Relaxed structures from a DFT study of the Σ61 (650)[001] symmetric tilt grain boundary in fcc Ir

They can include metastable forms and reference structures, such as a clean host or a free molecule. Learned potentials proposed many of the starting structures, and made any amorphous part.

One form of the boundary (Ir194), relaxed in r2SCAN:
194
Lattice="7.69 0 0 -1.9225 15.0151 0 0 0 24.3357" pbc="T T T"
Ir 1.932 0.231 0.436
Ir 5.759 0.234 0.419
Ir 1.934 2.914 0.886
Ir 5.763 2.919 0.89
Ir 1.93 5.648 1.049
Ir 5.755 5.644 1.043
Ir 1.921 8.376 1.113
Ir 5.77 8.373 1.109
Ir 1.928 11.11 1.205
Ir 5.766 11.093 1.215
Ir 5.763 13.775 1.465
Ir 1.929 13.778 1.565
Ir 3.848 1.463 1.967
Ir -0.003 1.453 2.082
Ir -0.003 4.166 2.325
Ir 3.846 4.157 2.322
Ir 0 6.889 2.435
Ir 3.844 6.887 2.44
Ir 0 9.611 2.513
Ir 3.851 9.611 2.512
Ir -0.007 12.319 2.686
Ir 3.852 12.316 2.69
Ir 1.944 0.003 3.13
Ir 3.824 15.012 3.127
Ir 1.915 2.7 3.567
Ir 5.775 2.696 3.571
Ir 1.916 5.404 3.745
Ir 5.768 5.404 3.744
Ir 1.923 8.128 3.817
Ir 5.768 8.126 3.823
Ir 5.77 10.85 3.932
Ir 1.922 10.858 3.936
Ir 5.771 13.562 4.175
Ir 1.92 13.552 4.29
Ir 3.839 1.237 4.692
Ir 0.004 1.24 4.792
Ir 0.002 3.922 5.042
Ir 3.84 3.905 5.052
Ir -0.003 6.642 5.149
Ir 3.847 6.64 5.144
Ir 0.013 9.371 5.214
Ir 3.838 9.367 5.209
Ir 0.005 12.096 5.367
Ir 3.834 12.101 5.372
Ir 0.008 14.781 5.838
Ir 3.836 14.784 5.821
Ir 5.778 2.422 6.325
Ir 1.905 2.411 6.357
Ir 5.766 5.149 6.484
Ir 1.918 5.155 6.485
Ir 1.922 7.892 6.518
Ir 5.769 7.892 6.52
Ir 5.767 10.614 6.59
Ir 1.93 10.66 6.611
Ir 5.76 13.257 6.739
Ir 1.956 13.376 7.077
Ir 3.845 0.947 7.446
Ir -0.052 0.852 7.596
Ir -0.004 3.653 7.832
Ir 3.841 3.69 7.827
Ir -0.005 6.459 7.857
Ir 3.847 6.468 7.856
Ir 0.005 9.189 7.875
Ir 3.841 9.189 7.877
Ir -0.022 11.904 7.964
Ir 3.874 11.882 7.967
Ir 1.946 2.145 9.213
Ir 5.759 2.243 9.213
Ir 1.919 5.043 9.213
Ir 5.767 5.043 9.213
Ir 1.921 7.791 9.213
Ir 5.769 7.812 9.213
Ir 1.921 10.497 9.213
Ir 5.773 10.512 9.213
Ir -1.746 13.666 9.213
Ir 0.71 14.402 9.213
Ir 3.428 14.586 9.213
Ir 0.005 9.189 10.55
Ir 3.841 9.189 10.549
Ir -0.022 11.904 10.461
Ir 3.874 11.882 10.459
Ir -0.004 3.653 10.594
Ir 3.841 3.69 10.598
Ir -0.005 6.459 10.568
Ir 3.847 6.468 10.569
Ir -0.052 0.852 10.829
Ir 3.845 0.947 10.979
Ir 1.956 13.376 11.348
Ir 5.76 13.257 11.686
Ir 5.767 10.614 11.835
Ir 1.93 10.66 11.814
Ir 5.766 5.149 11.941
Ir 1.918 5.155 11.94
Ir 1.922 7.892 11.907
Ir 5.769 7.892 11.905
Ir 1.905 2.411 12.068
Ir 5.778 2.422 12.1
Ir 0.008 14.781 12.587
Ir 3.836 14.784 12.604
Ir 0.005 12.096 13.058
Ir 3.834 12.101 13.053
Ir 0.013 9.371 13.211
Ir 3.838 9.367 13.217
Ir -0.003 6.642 13.276
Ir 3.847 6.64 13.281
Ir 0.002 3.922 13.383
Ir 3.84 3.905 13.373
Ir 0.004 1.24 13.633
Ir 3.839 1.237 13.733
Ir 1.92 13.552 14.135
Ir 5.771 13.562 14.25
Ir 5.77 10.85 14.493
Ir 1.922 10.858 14.489
Ir 1.923 8.128 14.608
Ir 5.768 8.126 14.602
Ir 1.916 5.404 14.68
Ir 5.768 5.404 14.681
Ir 1.915 2.7 14.858
Ir 5.775 2.696 14.854
Ir 1.944 0.003 15.295
Ir 3.824 15.012 15.298
Ir -0.007 12.319 15.739
Ir 3.852 12.316 15.735
Ir 0 9.611 15.912
Ir 3.851 9.611 15.913
Ir 0 6.889 15.991
Ir 3.844 6.887 15.985
Ir -0.003 4.166 16.1
Ir 3.846 4.157 16.104
Ir -0.003 1.453 16.343
Ir 3.848 1.463 16.458
Ir 1.929 13.778 16.86
Ir 5.763 13.775 16.96
Ir 1.928 11.11 17.22
Ir 5.766 11.093 17.21
Ir 1.921 8.376 17.312
Ir 5.77 8.373 17.317
Ir 1.93 5.648 17.377
Ir 5.755 5.644 17.382
Ir 1.934 2.914 17.54
Ir 5.763 2.919 17.535
Ir 1.932 0.231 17.989
Ir 5.759 0.234 18.006
Ir -0.01 12.593 18.493
Ir 3.863 12.604 18.525
Ir -0.002 7.123 18.688
Ir 3.846 7.123 18.686
Ir 0.001 9.866 18.652
Ir 3.85 9.86 18.653
Ir 0.001 4.401 18.758
Ir 3.837 4.355 18.779
Ir 0.008 1.759 18.907
Ir 3.812 1.64 19.245
Ir 1.922 14.068 19.614
Ir 5.82 14.163 19.764
Ir 1.926 5.826 20.044
Ir 5.763 5.826 20.043
Ir 1.92 8.547 20.024
Ir 5.772 8.556 20.025
Ir 1.926 11.325 19.995
Ir 5.771 11.362 20
Ir 1.894 3.133 20.135
Ir 5.789 3.111 20.132
Ir 2.339 0.429 21.38
Ir 5.057 0.613 21.38
Ir 7.513 1.349 21.38
Ir -0.006 4.503 21.38
Ir 3.846 4.518 21.38
Ir -0.002 7.203 21.38
Ir 3.846 7.225 21.38
Ir 0.001 9.972 21.38
Ir 3.849 9.972 21.38
Ir 0.009 12.772 21.38
Ir 3.821 12.87 21.38
Ir 1.894 3.133 22.626
Ir 5.789 3.111 22.629
Ir 1.926 5.826 22.716
Ir 5.763 5.826 22.718
Ir 1.92 8.547 22.737
Ir 5.772 8.556 22.736
Ir 1.926 11.325 22.766
Ir 5.771 11.362 22.761
Ir 5.82 14.163 22.997
Ir 1.922 14.068 23.147
Ir 3.812 1.64 23.516
Ir 0.008 1.759 23.854
Ir 0.001 4.401 24.003
Ir 3.837 4.355 23.982
Ir -0.002 7.123 24.073
Ir 3.846 7.123 24.075
Ir 0.001 9.866 24.109
Ir 3.85 9.86 24.108
Ir 3.863 12.604 24.236
Ir -0.01 12.593 24.268

One form of the boundary (Ir194), relaxed in r2SCAN:
194
Lattice="7.69 0 0 1.9225 15.0151 0 0 0 24.3406" pbc="T T T"
Ir 3.843 13.777 0.177
Ir 7.694 13.777 0.168
Ir 5.771 1.46 0.639
Ir 1.918 1.458 0.708
Ir 1.918 4.166 0.975
Ir 5.771 4.159 0.972
Ir 1.923 6.889 1.089
Ir 5.765 6.888 1.092
Ir 1.918 9.611 1.165
Ir 5.776 9.613 1.169
Ir 1.924 12.318 1.346
Ir 5.764 12.317 1.347
Ir 0 0 1.782
Ir 3.845 0 1.782
Ir 3.848 2.698 2.217
Ir 7.689 2.697 2.218
Ir 3.837 5.402 2.395
Ir 7.694 5.404 2.398
Ir 3.847 8.127 2.472
Ir 7.689 8.126 2.474
Ir 7.694 10.849 2.588
Ir 3.841 10.857 2.591
Ir 3.842 13.555 2.925
Ir 7.694 13.558 2.855
Ir 1.919 1.238 3.396
Ir 5.769 1.238 3.386
Ir 1.92 3.907 3.704
Ir 5.772 3.92 3.69
Ir 1.926 6.643 3.799
Ir 5.766 6.636 3.799
Ir 1.932 9.368 3.868
Ir 5.764 9.366 3.864
Ir 1.931 12.096 4.027
Ir 5.752 12.101 4.029
Ir 1.922 14.781 4.486
Ir 5.77 14.781 4.475
Ir 3.858 2.425 4.97
Ir 7.674 2.403 5.007
Ir 7.688 5.142 5.139
Ir 3.847 5.154 5.136
Ir 3.845 7.891 5.174
Ir 7.694 7.883 5.173
Ir 7.689 10.613 5.248
Ir 3.856 10.649 5.263
Ir 7.678 13.253 5.417
Ir 3.88 13.368 5.702
Ir 1.933 0.942 6.116
Ir 5.717 0.865 6.218
Ir 5.765 3.649 6.483
Ir 1.926 3.685 6.481
Ir 1.922 6.462 6.509
Ir 5.772 6.454 6.511
Ir 1.928 9.184 6.53
Ir 5.766 9.182 6.531
Ir 1.908 11.896 6.619
Ir 5.789 11.872 6.624
Ir 7.714 2.136 7.867
Ir 3.847 2.238 7.867
Ir 3.847 5.047 7.867
Ir 7.69 5.029 7.867
Ir 3.847 7.796 7.867
Ir 7.694 7.794 7.867
Ir 3.844 10.496 7.867
Ir 7.696 10.5 7.867
Ir 7.953 13.715 7.867
Ir 2.69 14.381 7.867
Ir 5.407 14.585 7.867
Ir 1.908 11.896 9.115
Ir 5.789 11.872 9.109
Ir 1.922 6.462 9.225
Ir 5.772 6.454 9.223
Ir 1.928 9.184 9.204
Ir 5.766 9.182 9.203
Ir 5.765 3.649 9.251
Ir 1.926 3.685 9.253
Ir 5.717 0.865 9.516
Ir 1.933 0.942 9.618
Ir 3.88 13.368 10.032
Ir 7.678 13.253 10.317
Ir 3.856 10.649 10.471
Ir 7.689 10.613 10.486
Ir 7.688 5.142 10.595
Ir 3.847 5.154 10.598
Ir 3.845 7.891 10.56
Ir 7.694 7.883 10.561
Ir 7.674 2.403 10.727
Ir 3.858 2.425 10.764
Ir 1.922 14.781 11.248
Ir 5.77 14.781 11.259
Ir 1.931 12.096 11.707
Ir 5.752 12.101 11.705
Ir 1.926 6.643 11.935
Ir 5.766 6.636 11.935
Ir 1.932 9.368 11.865
Ir 5.764 9.366 11.87
Ir 1.92 3.907 12.029
Ir 5.772 3.92 12.044
Ir 1.919 1.238 12.338
Ir 5.769 1.238 12.348
Ir 3.842 13.555 12.809
Ir 7.694 13.558 12.879
Ir 7.694 10.849 13.146
Ir 3.841 10.857 13.143
Ir 3.837 5.402 13.339
Ir 7.694 5.404 13.335
Ir 3.847 8.127 13.262
Ir 7.689 8.126 13.259
Ir 3.848 2.698 13.517
Ir 7.689 2.697 13.516
Ir 0 0 13.952
Ir 3.845 0 13.952
Ir 1.924 12.318 14.388
Ir 5.764 12.317 14.387
Ir 1.923 6.889 14.645
Ir 5.765 6.888 14.642
Ir 1.918 9.611 14.569
Ir 5.776 9.613 14.565
Ir 1.918 4.166 14.759
Ir 5.771 4.159 14.761
Ir 1.918 1.458 15.025
Ir 5.771 1.46 15.095
Ir 3.843 13.777 15.557
Ir 7.694 13.777 15.566
Ir 3.841 11.095 15.86
Ir 7.693 11.108 15.875
Ir 3.848 5.649 16.034
Ir 7.681 5.647 16.039
Ir 3.846 8.379 15.97
Ir 7.687 8.372 15.97
Ir 3.861 2.914 16.199
Ir 7.681 2.919 16.197
Ir 3.843 0.235 16.645
Ir 7.691 0.234 16.656
Ir 5.755 12.59 17.14
Ir 1.938 12.612 17.177
Ir 1.919 7.132 17.343
Ir 5.768 7.124 17.344
Ir 1.924 9.873 17.309
Ir 5.765 9.861 17.306
Ir 1.923 4.402 17.419
Ir 5.757 4.366 17.433
Ir 1.934 1.762 17.587
Ir 5.732 1.647 17.872
Ir 7.679 14.073 18.287
Ir 3.895 14.15 18.388
Ir 3.846 5.833 18.701
Ir 7.684 5.831 18.7
Ir 3.84 8.562 18.682
Ir 7.691 8.553 18.68
Ir 7.686 11.33 18.651
Ir 3.847 11.366 18.653
Ir 3.823 3.143 18.795
Ir 7.704 3.119 18.79
Ir 4.205 0.43 20.037
Ir 6.923 0.634 20.037
Ir 1.659 1.3 20.037
Ir 1.917 4.515 20.037
Ir 5.768 4.52 20.037
Ir 1.919 7.221 20.037
Ir 5.766 7.219 20.037
Ir 1.923 9.986 20.037
Ir 5.765 9.968 20.037
Ir 5.766 12.777 20.037
Ir 1.898 12.879 20.037
Ir 3.823 3.143 21.28
Ir 7.704 3.119 21.285
Ir 3.846 5.833 21.373
Ir 7.684 5.831 21.375
Ir 3.84 8.562 21.393
Ir 7.691 8.553 21.395
Ir 7.686 11.33 21.423
Ir 3.847 11.366 21.421
Ir 3.895 14.15 21.686
Ir 7.679 14.073 21.788
Ir 5.732 1.647 22.203
Ir 1.934 1.762 22.487
Ir 5.757 4.366 22.641
Ir 1.923 4.402 22.656
Ir 1.919 7.132 22.732
Ir 5.768 7.124 22.731
Ir 1.924 9.873 22.766
Ir 5.765 9.861 22.768
Ir 1.938 12.612 22.898
Ir 5.755 12.59 22.935
Ir 3.843 0.235 23.43
Ir 7.691 0.234 23.418
Ir 3.861 2.914 23.876
Ir 7.681 2.919 23.878
Ir 3.848 5.649 24.04
Ir 7.681 5.647 24.036
Ir 3.846 8.379 24.105
Ir 7.687 8.372 24.105
Ir 3.841 11.095 24.215
Ir 7.693 11.108 24.2

One form of the boundary (Ir194), relaxed in r2SCAN:
194
Lattice="7.69 0 0 1.9225 15.0151 0 0 0 24.3404" pbc="T T T"
Ir 4.789 10.424 0.241
Ir 8.66 10.425 0.243
Ir 4.804 13.157 0.406
Ir 8.659 13.155 0.401
Ir 2.882 0.866 0.469
Ir 6.729 0.87 0.472
Ir 2.879 3.601 0.566
Ir 6.733 3.587 0.579
Ir 2.879 6.269 0.875
Ir 6.73 6.269 0.883
Ir 2.881 8.967 1.345
Ir 6.732 8.965 1.413
Ir 2.879 11.667 1.678
Ir 6.735 11.673 1.681
Ir 2.887 14.398 1.798
Ir 6.727 14.396 1.795
Ir 0.964 2.103 1.872
Ir 4.798 2.106 1.874
Ir 0.959 4.811 2.052
Ir 4.809 4.808 2.051
Ir 0.961 7.508 2.488
Ir 4.806 7.508 2.488
Ir 4.803 10.207 2.924
Ir 8.653 10.204 2.923
Ir 4.815 12.909 3.102
Ir 8.648 12.912 3.103
Ir 2.886 0.619 3.181
Ir 6.725 0.618 3.178
Ir 2.878 3.342 3.294
Ir 6.734 3.348 3.297
Ir 2.881 6.05 3.563
Ir 6.732 6.048 3.631
Ir 2.883 8.746 4.093
Ir 6.734 8.746 4.101
Ir 2.88 11.428 4.396
Ir 6.734 11.414 4.41
Ir 2.883 14.145 4.504
Ir 6.73 14.149 4.507
Ir 0.953 1.86 4.574
Ir 4.808 1.858 4.569
Ir 0.953 4.59 4.733
Ir 4.823 4.591 4.734
Ir 0.965 7.274 5.193
Ir 4.805 7.273 5.178
Ir 4.795 9.931 5.675
Ir 8.669 9.912 5.714
Ir 4.807 12.654 5.841
Ir 8.654 12.656 5.846
Ir 2.884 0.378 5.879
Ir 6.728 0.381 5.879
Ir 2.885 3.107 5.954
Ir 6.72 3.139 5.968
Ir 2.9 5.746 6.127
Ir 6.695 5.858 6.399
Ir 6.719 8.447 6.822
Ir 2.937 8.372 6.928
Ir 0.958 1.673 7.235
Ir 4.81 1.677 7.237
Ir 2.887 11.158 7.19
Ir 6.73 11.19 7.187
Ir 2.889 13.961 7.215
Ir 6.725 13.97 7.217
Ir 0.974 4.384 7.325
Ir 4.79 4.365 7.331
Ir 2.882 0.299 8.573
Ir 6.731 0.275 8.573
Ir 2.88 2.999 8.573
Ir 6.731 2.982 8.573
Ir 2.6 6.209 8.573
Ir 7.869 6.864 8.573
Ir 5.147 7.089 8.573
Ir 8.63 9.639 8.573
Ir 4.81 9.752 8.573
Ir 4.807 12.549 8.573
Ir 8.652 12.545 8.573
Ir 0.974 4.384 9.821
Ir 4.79 4.365 9.815
Ir 0.958 1.673 9.911
Ir 4.81 1.677 9.909
Ir 2.889 13.961 9.93
Ir 6.725 13.97 9.929
Ir 2.887 11.158 9.956
Ir 6.73 11.19 9.959
Ir 2.937 8.372 10.217
Ir 6.719 8.447 10.324
Ir 6.695 5.858 10.746
Ir 2.9 5.746 11.019
Ir 2.885 3.107 11.192
Ir 6.72 3.139 11.178
Ir 2.884 0.378 11.267
Ir 6.728 0.381 11.267
Ir 4.807 12.654 11.305
Ir 8.654 12.656 11.3
Ir 8.669 9.912 11.432
Ir 4.795 9.931 11.471
Ir 0.965 7.274 11.953
Ir 4.805 7.273 11.967
Ir 0.953 4.59 12.413
Ir 4.823 4.591 12.411
Ir 0.953 1.86 12.572
Ir 4.808 1.858 12.577
Ir 2.883 14.145 12.642
Ir 6.73 14.149 12.639
Ir 2.88 11.428 12.75
Ir 6.734 11.414 12.736
Ir 6.734 8.746 13.045
Ir 2.883 8.746 13.053
Ir 6.732 6.048 13.515
Ir 2.881 6.05 13.583
Ir 6.734 3.348 13.848
Ir 2.878 3.342 13.851
Ir 2.886 0.619 13.965
Ir 6.725 0.618 13.968
Ir 4.815 12.909 14.044
Ir 8.648 12.912 14.042
Ir 4.803 10.207 14.221
Ir 8.653 10.204 14.223
Ir 0.961 7.508 14.658
Ir 4.806 7.508 14.658
Ir 0.959 4.811 15.093
Ir 4.809 4.808 15.095
Ir 0.964 2.103 15.274
Ir 4.798 2.106 15.272
Ir 2.887 14.398 15.348
Ir 6.727 14.396 15.351
Ir 2.879 11.667 15.468
Ir 6.735 11.673 15.465
Ir 6.732 8.965 15.733
Ir 2.881 8.967 15.801
Ir 2.879 6.269 16.271
Ir 6.73 6.269 16.263
Ir 2.879 3.601 16.58
Ir 6.733 3.587 16.566
Ir 2.882 0.866 16.677
Ir 6.729 0.87 16.674
Ir 4.804 13.157 16.739
Ir 8.659 13.155 16.744
Ir 4.789 10.424 16.905
Ir 8.66 10.425 16.903
Ir 4.807 7.742 17.349
Ir 8.647 7.741 17.363
Ir 4.818 5.084 17.845
Ir 0.944 5.103 17.884
Ir 0.958 2.359 18.016
Ir 4.805 2.361 18.011
Ir 2.885 14.634 18.049
Ir 6.728 14.637 18.05
Ir 2.892 11.876 18.138
Ir 6.727 11.908 18.124
Ir 6.713 9.269 18.297
Ir 2.917 9.157 18.57
Ir 2.894 6.568 18.992
Ir 6.676 6.643 19.099
Ir 2.887 1.045 19.387
Ir 6.723 1.054 19.386
Ir 2.882 3.825 19.357
Ir 6.726 3.857 19.36
Ir 4.802 13.339 19.407
Ir 8.654 13.342 19.405
Ir 8.638 10.631 19.495
Ir 4.823 10.65 19.501
Ir 0.96 2.47 20.743
Ir 4.806 2.467 20.743
Ir 4.803 5.263 20.743
Ir 0.983 5.377 20.743
Ir 4.465 7.927 20.743
Ir 1.744 8.151 20.743
Ir 7.013 8.806 20.743
Ir 2.882 12.033 20.743
Ir 6.732 12.016 20.743
Ir 2.882 14.74 20.743
Ir 6.73 14.716 20.743
Ir 8.638 10.631 21.991
Ir 4.823 10.65 21.985
Ir 2.887 1.045 22.099
Ir 6.723 1.054 22.101
Ir 2.882 3.825 22.129
Ir 6.726 3.857 22.126
Ir 4.802 13.339 22.079
Ir 8.654 13.342 22.081
Ir 6.676 6.643 22.388
Ir 2.894 6.568 22.494
Ir 2.917 9.157 22.917
Ir 6.713 9.269 23.189
Ir 2.892 11.876 23.348
Ir 6.727 11.908 23.362
Ir 2.885 14.634 23.437
Ir 6.728 14.637 23.437
Ir 0.958 2.359 23.471
Ir 4.805 2.361 23.475
Ir 0.944 5.103 23.602
Ir 4.818 5.084 23.641
Ir 4.807 7.742 24.138
Ir 8.647 7.741 24.123

One form of the boundary (Ir98), relaxed in r2SCAN:
98
Lattice="3.845 0 0 1.9225 15.0151 0 0 0 24.5009" pbc="T T T"
Ir 1.922 0.126 0.368
Ir 1.922 2.85 0.89
Ir 1.922 5.573 1.055
Ir 1.922 8.278 1.113
Ir 1.922 10.994 1.217
Ir 1.922 13.698 1.495
Ir 3.845 1.408 2.102
Ir 3.845 4.095 2.34
Ir 3.845 6.8 2.447
Ir 3.845 9.511 2.503
Ir 3.845 12.234 2.683
Ir 3.845 14.945 3.126
Ir 1.922 2.626 3.592
Ir 1.922 5.325 3.784
Ir 1.922 8.041 3.833
Ir 1.922 10.754 3.912
Ir 1.922 13.467 4.145
Ir 3.845 1.163 4.787
Ir 3.845 3.837 5.108
Ir 3.845 6.576 5.176
Ir 3.845 9.284 5.208
Ir 3.845 11.998 5.326
Ir 3.845 14.751 5.907
Ir 1.922 2.338 6.423
Ir 1.922 5.106 6.532
Ir 1.922 7.845 6.549
Ir 1.922 10.541 6.581
Ir 1.922 13.173 6.688
Ir 3.845 0.684 7.655
Ir 3.845 3.676 7.896
Ir 3.845 6.463 7.905
Ir 3.845 9.166 7.907
Ir 3.845 11.855 7.93
Ir 1.922 10.542 9.248
Ir 1.922 13.227 9.174
Ir 1.922 2.373 9.349
Ir 1.922 5.098 9.272
Ir 1.922 7.847 9.266
Ir 3.845 14.87 9.574
Ir 3.845 11.974 10.511
Ir 3.845 6.535 10.633
Ir 3.845 9.242 10.608
Ir 3.845 3.776 10.685
Ir 3.845 1.02 11.066
Ir 1.922 13.346 11.739
Ir 1.922 10.684 11.904
Ir 1.922 5.242 12.018
Ir 1.922 7.971 11.978
Ir 1.922 2.538 12.196
Ir 3.845 14.889 12.619
Ir 3.845 12.165 13.141
Ir 3.845 9.442 13.305
Ir 3.845 6.737 13.363
Ir 3.845 4.021 13.468
Ir 3.845 1.317 13.745
Ir 1.922 13.607 14.352
Ir 1.922 10.92 14.591
Ir 1.922 8.215 14.698
Ir 1.922 5.504 14.753
Ir 1.922 2.781 14.933
Ir 1.922 0.07 15.377
Ir 3.845 12.389 15.843
Ir 3.845 9.691 16.035
Ir 3.845 6.975 16.083
Ir 3.845 4.261 16.163
Ir 3.845 1.548 16.396
Ir 1.922 13.852 17.037
Ir 1.922 8.44 17.427
Ir 1.922 11.178 17.359
Ir 1.922 5.731 17.459
Ir 1.922 3.017 17.577
Ir 1.922 0.264 18.158
Ir 3.845 12.677 18.673
Ir 3.845 4.474 18.831
Ir 3.845 7.17 18.799
Ir 3.845 9.909 18.783
Ir 3.845 1.842 18.939
Ir 1.922 14.331 19.905
Ir 1.922 11.34 20.146
Ir 1.922 3.16 20.18
Ir 1.922 5.849 20.158
Ir 1.922 8.552 20.156
Ir 3.845 1.788 21.425
Ir 3.845 4.473 21.498
Ir 3.845 7.169 21.516
Ir 3.845 9.917 21.522
Ir 3.845 12.642 21.6
Ir 1.922 0.145 21.825
Ir 1.922 3.041 22.761
Ir 1.922 5.773 22.858
Ir 1.922 8.48 22.884
Ir 1.922 11.239 22.936
Ir 1.922 13.995 23.317
Ir 3.845 1.669 23.989
Ir 3.845 4.331 24.154
Ir 3.845 7.045 24.229
Ir 3.845 9.774 24.268
Ir 3.845 12.478 24.447

One form of the boundary (Ir98), relaxed in r2SCAN:
98
Lattice="3.845 0 0 1.9225 15.0151 0 0 0 24.5011" pbc="T T T"
Ir 1.922 0.264 0.373
Ir 1.922 3.016 0.953
Ir 1.922 5.73 1.072
Ir 1.922 8.439 1.103
Ir 1.922 11.177 1.172
Ir 1.922 13.852 1.493
Ir 3.845 1.547 2.134
Ir 3.845 4.26 2.368
Ir 3.845 6.974 2.447
Ir 3.845 9.69 2.496
Ir 3.845 12.388 2.687
Ir 1.922 0.07 3.154
Ir 1.922 2.78 3.597
Ir 1.922 5.503 3.777
Ir 1.922 8.214 3.832
Ir 1.922 10.92 3.939
Ir 1.922 13.606 4.178
Ir 3.845 1.316 4.785
Ir 3.845 4.021 5.063
Ir 3.845 6.737 5.167
Ir 3.845 9.441 5.225
Ir 3.845 12.165 5.389
Ir 3.845 14.888 5.912
Ir 1.922 2.537 6.335
Ir 1.922 5.241 6.513
Ir 1.922 7.97 6.552
Ir 1.922 10.684 6.626
Ir 1.922 13.345 6.791
Ir 3.845 1.019 7.464
Ir 3.845 3.776 7.845
Ir 3.845 6.535 7.897
Ir 3.845 9.242 7.923
Ir 3.845 11.974 8.019
Ir 3.845 14.871 8.959
Ir 1.922 2.373 9.181
Ir 1.922 5.098 9.259
Ir 1.922 7.847 9.265
Ir 1.922 10.542 9.282
Ir 1.922 13.228 9.355
Ir 3.845 3.676 10.635
Ir 3.845 6.463 10.625
Ir 3.845 9.166 10.623
Ir 3.845 11.856 10.6
Ir 3.845 0.685 10.878
Ir 1.922 13.174 11.842
Ir 1.922 10.541 11.95
Ir 1.922 5.107 11.998
Ir 1.922 7.845 11.981
Ir 1.922 2.339 12.108
Ir 3.845 14.751 12.624
Ir 3.845 11.999 13.204
Ir 3.845 9.285 13.322
Ir 3.845 3.838 13.422
Ir 3.845 6.576 13.354
Ir 3.845 1.164 13.744
Ir 1.922 13.468 14.385
Ir 1.922 10.755 14.618
Ir 1.922 5.325 14.746
Ir 1.922 8.041 14.697
Ir 1.922 2.627 14.938
Ir 3.845 14.946 15.404
Ir 3.845 12.235 15.848
Ir 3.845 9.512 16.028
Ir 3.845 6.801 16.083
Ir 3.845 4.095 16.19
Ir 3.845 1.409 16.429
Ir 1.922 13.699 17.036
Ir 1.922 10.995 17.313
Ir 1.922 8.278 17.417
Ir 1.922 5.574 17.475
Ir 1.922 2.851 17.64
Ir 1.922 0.127 18.162
Ir 3.845 12.478 18.585
Ir 3.845 7.045 18.802
Ir 3.845 9.774 18.763
Ir 3.845 4.332 18.877
Ir 3.845 1.67 19.041
Ir 1.922 13.996 19.715
Ir 1.922 8.48 20.147
Ir 1.922 11.239 20.096
Ir 1.922 5.773 20.173
Ir 1.922 3.041 20.27
Ir 1.922 0.145 21.209
Ir 3.845 12.642 21.432
Ir 3.845 4.473 21.533
Ir 3.845 7.168 21.515
Ir 3.845 9.917 21.509
Ir 3.845 1.787 21.606
Ir 1.922 3.159 22.851
Ir 1.922 5.849 22.874
Ir 1.922 8.552 22.876
Ir 1.922 11.339 22.885
Ir 1.922 14.331 23.129
Ir 3.845 1.841 24.092
Ir 3.845 4.474 24.2
Ir 3.845 7.17 24.232
Ir 3.845 9.908 24.248
Ir 3.845 12.676 24.359

One form of the boundary (Ir96), relaxed in r2SCAN:
96
Lattice="3.845 0 0 1.9225 15.0151 0 0 0 24.1575" pbc="T T T"
Ir 3.845 13.82 0.185
Ir 1.922 1.467 0.651
Ir 1.922 4.167 0.95
Ir 1.922 6.91 1.064
Ir 1.922 9.657 1.138
Ir 1.922 12.354 1.326
Ir 3.845 0.018 1.783
Ir 3.845 2.7 2.2
Ir 3.845 5.418 2.362
Ir 3.845 8.149 2.434
Ir 3.845 10.889 2.558
Ir 3.845 13.588 2.915
Ir 1.922 1.245 3.373
Ir 1.922 3.935 3.648
Ir 1.922 6.661 3.749
Ir 1.922 9.396 3.819
Ir 1.922 12.125 4.005
Ir 1.922 14.803 4.53
Ir 3.845 2.441 4.953
Ir 3.845 5.173 5.077
Ir 3.845 7.91 5.113
Ir 3.845 10.657 5.204
Ir 3.845 13.364 5.673
Ir 1.922 0.951 6.221
Ir 1.922 3.701 6.409
Ir 1.922 6.46 6.445
Ir 1.922 9.18 6.469
Ir 1.922 11.847 6.57
Ir 1.922 14.459 7.385
Ir 3.845 2.205 7.781
Ir 3.845 5.049 7.793
Ir 3.845 7.795 7.793
Ir 3.845 10.491 7.794
Ir 1.922 11.903 9.019
Ir 1.922 6.447 9.142
Ir 1.922 9.176 9.124
Ir 1.922 0.776 9.24
Ir 1.922 3.653 9.156
Ir 3.845 13.282 10.076
Ir 3.845 10.632 10.382
Ir 3.845 5.125 10.502
Ir 3.845 7.877 10.47
Ir 3.845 2.364 10.607
Ir 1.922 14.78 11.076
Ir 1.922 12.103 11.593
Ir 1.922 6.617 11.829
Ir 1.922 9.356 11.764
Ir 1.922 3.858 11.907
Ir 1.922 1.195 12.264
Ir 3.845 13.549 12.73
Ir 3.845 10.848 13.028
Ir 3.845 8.105 13.143
Ir 3.845 5.358 13.217
Ir 3.845 2.661 13.404
Ir 1.922 14.997 13.861
Ir 1.922 12.315 14.279
Ir 1.922 9.597 14.441
Ir 1.922 6.866 14.513
Ir 1.922 4.126 14.637
Ir 1.922 1.428 14.994
Ir 3.845 13.77 15.452
Ir 3.845 11.08 15.727
Ir 3.845 8.354 15.828
Ir 3.845 5.619 15.897
Ir 3.845 2.89 16.084
Ir 3.845 0.212 16.609
Ir 1.922 12.574 17.032
Ir 1.922 7.105 17.192
Ir 1.922 9.842 17.155
Ir 1.922 4.358 17.283
Ir 1.922 1.651 17.752
Ir 3.845 14.064 18.299
Ir 3.845 5.835 18.547
Ir 3.845 8.555 18.524
Ir 3.845 11.315 18.487
Ir 3.845 3.168 18.649
Ir 3.845 0.556 19.464
Ir 1.922 4.524 19.873
Ir 1.922 7.22 19.871
Ir 1.922 9.966 19.872
Ir 1.922 12.81 19.86
Ir 3.845 3.113 21.097
Ir 3.845 5.839 21.203
Ir 3.845 8.568 21.221
Ir 3.845 11.362 21.235
Ir 3.845 14.239 21.319
Ir 1.922 1.733 22.155
Ir 1.922 4.383 22.461
Ir 1.922 7.138 22.548
Ir 1.922 9.89 22.581
Ir 1.922 12.651 22.686
Ir 3.845 0.235 23.154
Ir 3.845 2.912 23.671
Ir 3.845 5.659 23.843
Ir 3.845 8.398 23.908
Ir 3.845 11.157 23.986
